Relaxed point defects in LaNb7O12 (P21/c)

Each is one defect in a periodic cell, named by the atoms that it adds and removes. Nearby atoms may have rearranged, and its site needn't be the most stable one. Unless it was free, the lattice is the bulk crystal's, which may come from another functional.

One interstitial Ag atom (AgLa4Nb28O48, charge +1), relaxed in HSE06:
81
Lattice="0 9.2244 0 -2.5681 0 10.0177 10.7969 0 0.0052" pbc="T T T"
O -0.004 4.688 0.017
O 4.516 2.283 0.19
Nb 4.4 5.81 0.309
Nb 9.094 3.438 0.38
La 3.825 0.004 0.463
O 8.983 6.97 0.497
O 7.606 2.068 0.774
Nb 7.49 5.621 0.926
Ag 1.035 0.833 1.054
Nb 1.373 3.592 1.18
O 1.211 7.063 1.216
O 5.785 4.547 1.384
O 5.928 9.19 1.421
Nb 10.279 7.939 1.625
O -0.406 2.508 1.84
Nb 4.039 3.5 1.849
O 4.057 7.088 1.865
O 8.687 9.095 2.116
O 8.74 4.542 2.172
O 2.532 2.207 2.271
Nb 2.503 5.784 2.341
Nb 7.102 1.12 2.678
O 6.945 6.69 2.824
O 0.884 4.585 2.959
O 0.693 9.09 2.96
O 5.541 2.46 3.094
O 9.931 6.945 3.2
Nb 5.499 8.094 3.173
Nb -0.869 3.591 3.436
O 3.745 4.634 3.572
O 3.732 9.199 3.612
O 8.384 2.378 3.791
Nb 8.147 8.032 3.867
Nb 1.974 1.043 4.127
O 1.967 6.694 4.245
La 6.033 4.751 4.495
O 0.461 2.424 4.554
Nb 5.157 1.225 4.66
Nb 0.429 8.013 4.681
O 4.984 6.884 4.814
O -1.265 4.618 5.015
O -1.288 9.191 5.054
O 3.256 2.314 5.189
Nb 3.096 7.976 5.333
Nb 7.799 1.161 5.364
La 2.223 4.447 5.515
O 7.757 6.759 5.489
O 6.28 2.5 5.78
Nb 6.242 8.138 5.914
Nb 0.105 1.153 6.2
O -0.106 6.816 6.274
O 4.522 0.009 6.368
O 4.523 4.591 6.435
Nb -1.703 5.673 6.645
O -1.733 2.132 6.823
Nb 2.791 1.098 6.852
O 2.716 6.724 6.894
O 7.421 0.06 7.134
O 7.369 4.677 7.082
O 1.309 2.483 7.224
Nb 1.2 8.079 7.344
Nb 5.786 3.462 7.682
O 5.65 7.108 7.829
O -0.514 4.673 7.866
O -0.391 0.094 8.001
O 4.291 2.082 8.13
Nb 4.18 5.695 8.172
O 8.653 6.793 8.172
Nb 8.621 1.014 8.338
O 2.45 4.589 8.626
O 2.538 9.183 8.554
O 7.114 2.251 8.811
Nb 6.851 5.752 8.825
Nb 0.688 3.547 9.099
O 0.73 7.112 9.222
O -0.911 2.312 9.482
La 4.968 9.041 9.476
Nb -0.828 5.833 9.615
Nb 3.878 3.332 9.682
O 3.715 6.921 9.823
O 7.821 9.053 9.837

One interstitial Ag atom (AgLa4Nb28O48, atomic moments summing to 0.9 μB), loosely relaxed in HSE06:
81
Lattice="0 9.2244 0 -2.5681 0 10.0177 10.7969 0 0.0052" pbc="T T T"
O -0.002 4.678 0.009
O 4.525 2.284 0.195
Nb 4.404 5.82 0.308
La 3.83 0.008 0.417
Nb 9.09 3.427 0.367
O 8.994 6.961 0.501
O 7.59 2.072 0.779
Nb 7.497 5.625 0.925
Ag 1.084 0.816 1.063
Nb 1.375 3.588 1.182
O 1.2 7.06 1.212
O 5.786 4.559 1.387
O 5.93 9.196 1.41
Nb 10.271 7.945 1.635
O -0.4 2.499 1.832
Nb 4.041 3.509 1.849
O 4.049 7.099 1.86
O 8.681 9.095 2.127
O 8.74 4.536 2.177
O 2.537 2.226 2.285
Nb 2.501 5.786 2.337
Nb 7.097 1.119 2.686
O 6.942 6.695 2.819
O 0.881 4.585 2.957
O 0.685 9.092 2.961
O 5.543 2.467 3.093
O 9.921 6.944 3.207
Nb 5.498 8.103 3.169
Nb -0.875 3.576 3.438
O 3.745 4.641 3.571
O 3.726 9.203 3.606
O 8.388 2.372 3.799
Nb 8.139 8.034 3.873
Nb 1.969 1.05 4.124
O 1.966 6.693 4.234
La 6.033 4.759 4.504
O 0.454 2.425 4.557
Nb 5.155 1.225 4.656
Nb 0.427 8.01 4.68
O 4.982 6.879 4.802
O -1.261 4.612 5.015
O -1.288 9.189 5.053
O 3.252 2.319 5.183
Nb 3.1 7.971 5.321
Nb 7.797 1.154 5.401
La 2.219 4.455 5.518
O 7.759 6.747 5.483
O 6.277 2.514 5.77
Nb 6.248 8.15 5.921
Nb 0.099 1.141 6.218
O -0.102 6.805 6.265
O 4.512 0.007 6.354
O 4.507 4.595 6.426
Nb 9.091 5.673 6.649
Nb 2.791 1.101 6.842
O -1.722 2.115 6.846
O 2.723 6.701 6.874
O 7.381 0.047 7.116
O 7.365 4.679 7.08
O 1.312 2.487 7.225
Nb 1.209 8.082 7.332
Nb 5.781 3.458 7.683
O 5.651 7.109 7.831
O -0.512 4.674 7.867
O -0.316 0.068 7.985
O 4.261 2.098 8.13
Nb 4.182 5.7 8.171
O 8.656 6.792 8.173
Nb 8.629 1.011 8.396
O 2.585 9.169 8.544
O 2.449 4.597 8.627
O 7.012 2.239 8.795
Nb 6.849 5.75 8.827
Nb 0.686 3.545 9.102
O 0.733 7.106 9.212
O -0.875 2.312 9.515
La 5.02 9.073 9.453
Nb -0.824 5.83 9.618
Nb 3.868 3.34 9.687
O 3.723 6.929 9.823
O 7.789 9.065 9.879

One interstitial Ag atom (AgLa4Nb28O48, charge -1), loosely relaxed in HSE06:
81
Lattice="0 9.2244 0 -2.5681 0 10.0177 10.7969 0 0.0052" pbc="T T T"
O 0.001 4.679 0.011
O 4.52 2.279 0.194
Nb 4.401 5.798 0.315
Nb 9.1 3.438 0.385
La 3.822 9.2 0.421
O 9.002 6.918 0.516
O 7.603 2.086 0.793
Nb 7.51 5.621 0.93
Ag 1.105 0.79 1.004
Nb 1.373 3.58 1.176
O 1.173 6.982 1.224
O 5.788 4.548 1.392
O 5.913 9.207 1.441
Nb 10.324 8.091 1.503
O -0.396 2.489 1.844
Nb 4.04 3.499 1.852
O 4.049 7.083 1.863
O 8.67 9.125 2.114
O 8.742 4.53 2.186
O 2.523 2.222 2.28
Nb 2.49 5.776 2.331
Nb 7.095 1.126 2.698
O 6.951 6.697 2.818
O 0.887 4.573 2.973
O 0.667 9.17 3.004
O 5.546 2.485 3.121
O 9.961 7.078 3.168
Nb 5.499 8.104 3.174
Nb -0.861 3.569 3.445
O 3.745 4.631 3.579
O 3.734 9.212 3.618
O 8.395 2.383 3.813
Nb 8.166 8.05 3.841
Nb 1.977 1.056 4.141
O 1.975 6.698 4.23
La 6.045 4.753 4.505
O 0.464 2.447 4.588
Nb 5.167 1.224 4.678
Nb 0.443 8.031 4.653
O 4.994 6.871 4.806
O -1.27 4.621 5.014
O -1.278 9.198 5.048
O 3.266 2.332 5.205
Nb 3.107 7.98 5.327
Nb 7.812 1.145 5.406
La 2.23 4.453 5.506
O 7.771 6.752 5.466
O 6.295 2.507 5.795
Nb 6.259 8.138 5.91
Nb 0.098 1.138 6.235
O -0.112 6.818 6.249
O 4.532 0.003 6.376
O 4.532 4.587 6.437
Nb -1.698 5.686 6.639
Nb 2.795 1.093 6.851
O -1.725 2.04 6.898
O 2.721 6.699 6.875
O 7.471 0.02 7.104
O 7.371 4.692 7.075
O 1.317 2.48 7.238
Nb 1.207 8.073 7.323
Nb 5.805 3.463 7.695
O -0.502 4.684 7.849
O 5.648 7.083 7.807
O -0.361 0.072 7.994
O 4.292 2.094 8.131
Nb 4.188 5.688 8.176
O 8.664 6.804 8.18
Nb 8.6 0.925 8.508
O 2.537 9.167 8.533
O 2.459 4.586 8.628
O 7.126 2.279 8.809
Nb 6.85 5.762 8.842
Nb 0.686 3.546 9.101
O 0.738 7.09 9.209
O -0.917 2.385 9.467
La 5.002 9.035 9.478
Nb -0.823 5.822 9.618
Nb 3.885 3.334 9.687
O 7.329 9.009 9.66
O 3.709 6.906 9.829

One interstitial Ag atom (AgLa4Nb28O48, charge +3), loosely relaxed in HSE06:
81
Lattice="0 9.2244 0 -2.5681 0 10.0177 10.7969 0 0.0052" pbc="T T T"
O 0.113 4.786 0.039
O 0.567 8.573 0.019
O 4.599 2.335 0.293
Nb 9.147 3.451 0.364
Nb 4.477 6.027 0.548
O 9.17 7.064 0.478
La 3.493 0.341 0.648
O 7.587 2.191 0.824
Nb 7.633 5.732 0.931
Nb 1.439 3.556 1.253
O 5.89 4.682 1.422
O 5.8 0.066 1.459
O 1.185 7.01 1.742
O -0.318 2.484 1.795
Nb 4.178 3.526 1.804
Nb 10.282 8.233 1.769
O 3.967 7.214 2.016
O 8.823 4.55 2.118
O 8.627 9.22 2.06
O 2.633 2.212 2.271
Nb 2.548 5.734 2.508
Nb 7.041 1.192 2.687
O 6.911 6.774 2.772
O 0.717 0.031 2.902
O 0.95 4.501 3.012
O 5.531 2.555 3.158
O 9.888 7.039 3.189
Nb 5.456 8.178 3.184
Nb -0.859 3.498 3.365
O 3.716 0.03 3.63
O 3.798 4.592 3.617
O 8.417 2.354 3.817
Nb 8.086 8.049 3.835
Nb 2 1.088 4.078
O 1.992 6.625 4.362
La 6.062 4.788 4.531
O 0.447 2.427 4.559
Nb 0.46 7.968 4.623
Nb 5.122 1.277 4.707
O 9.4 4.732 4.812
O 4.936 6.906 4.8
O 9.491 9.125 4.984
O 3.211 2.342 5.25
Nb 7.748 1.128 5.391
O 7.659 6.774 5.442
Nb 3.094 8.007 5.353
La 2.276 4.484 5.627
O 6.286 2.503 5.818
Nb 6.175 8.15 5.925
Nb 0.052 1.03 6.006
O -0.078 6.805 6.272
O 4.478 0.04 6.419
Nb 9.071 5.677 6.414
O 4.54 4.624 6.492
O 9.039 2.063 6.753
Nb 2.743 1.103 6.874
O 7.342 4.712 7.028
O 2.757 6.805 6.959
O 7.413 9.213 7.102
O 1.216 2.39 7.243
O -0.738 4.351 7.39
Nb 1.193 8.075 7.364
Nb 5.803 3.474 7.699
O 5.704 7.174 7.854
O -0.346 0.278 7.965
O 4.232 2.145 8.147
O -2.01 6.719 8.118
Nb -0.547 2.542 8.177
Nb 4.26 5.773 8.198
O 2.407 0.004 8.605
Nb 8.505 0.719 8.583
O 2.588 4.782 8.743
Nb 6.917 5.792 8.802
O 7.134 2.104 8.851
Ag 0.5 4.582 9.13
O 0.606 7.156 9.349
La 4.635 9.165 9.488
Nb 3.88 3.443 9.694
Nb -1.206 6.488 9.927
O 3.76 6.994 9.912
O -1.055 1.921 9.952

One interstitial Ag atom (AgLa4Nb28O48, charge +2, atomic moments summing to 2.7 μB), loosely relaxed in HSE06:
81
Lattice="0 9.2244 0 -2.5681 0 10.0177 10.7969 0 0.0052" pbc="T T T"
O 0.06 4.731 0.036
O 4.605 2.366 0.317
Nb 9.121 3.447 0.366
Nb 4.535 6.181 0.503
O 9.139 7.051 0.475
La 3.491 0.394 0.646
O 7.553 2.168 0.808
Nb 7.619 5.715 0.924
Nb 1.375 3.506 1.229
O 5.845 4.693 1.402
O 5.805 0.033 1.451
O 1.211 7.019 1.697
Nb 10.298 8.222 1.719
O -0.377 2.429 1.807
Nb 4.134 3.571 1.891
O 3.93 7.187 2.039
O 8.638 9.208 2.045
O 8.797 4.539 2.116
O 2.642 2.216 2.3
Nb 2.513 5.698 2.52
Nb 7.038 1.169 2.681
O 6.913 6.759 2.773
O 0.723 0.027 2.887
O 0.908 4.508 2.99
O 5.542 2.544 3.155
O 9.909 7.043 3.171
Nb 5.457 8.163 3.188
Nb 9.923 3.491 3.362
O 3.717 0.023 3.629
O 3.797 4.588 3.664
O 8.397 2.344 3.805
Nb 8.094 8.041 3.827
Nb 1.997 1.082 4.076
O 1.973 6.613 4.354
O 0.447 2.438 4.547
La 6.107 4.792 4.567
Nb 0.458 7.981 4.612
Nb 5.128 1.267 4.7
O 9.311 4.714 4.785
O 4.943 6.896 4.805
O 9.495 9.138 4.974
O 3.218 2.34 5.236
Nb 3.092 7.997 5.346
Nb 7.753 1.127 5.39
O 7.674 6.782 5.44
La 2.28 4.484 5.69
O 6.285 2.499 5.815
Nb 6.194 8.14 5.923
Nb 0.05 1.045 6.003
O -0.094 6.841 6.26
O 4.486 0.027 6.412
Nb 9.112 5.636 6.428
O 4.547 4.617 6.486
O 9.023 2.087 6.776
Nb 2.757 1.095 6.854
O 7.346 4.707 7.032
O 2.753 6.807 6.955
O 7.426 9.209 7.097
O 1.258 2.413 7.209
O -0.646 4.385 7.336
Nb 1.196 8.102 7.364
Nb 5.797 3.469 7.703
O 5.723 7.15 7.835
O -0.33 0.29 7.948
O 4.218 2.148 8.144
Nb -0.478 2.574 8.17
Nb 4.263 5.765 8.189
O -2.008 6.653 8.154
O 2.44 0.02 8.587
Nb 8.521 0.775 8.567
O 2.557 4.786 8.698
Nb 6.916 5.765 8.82
O 7.087 2.09 8.854
Ag 0.548 4.438 9.432
O 0.626 7.385 9.438
La 4.668 9.2 9.474
Nb 3.853 3.455 9.693
Nb -1.114 6.461 9.9
O 3.794 7.01 9.865
O -1.06 1.882 9.956
O -2.069 8.598 9.999
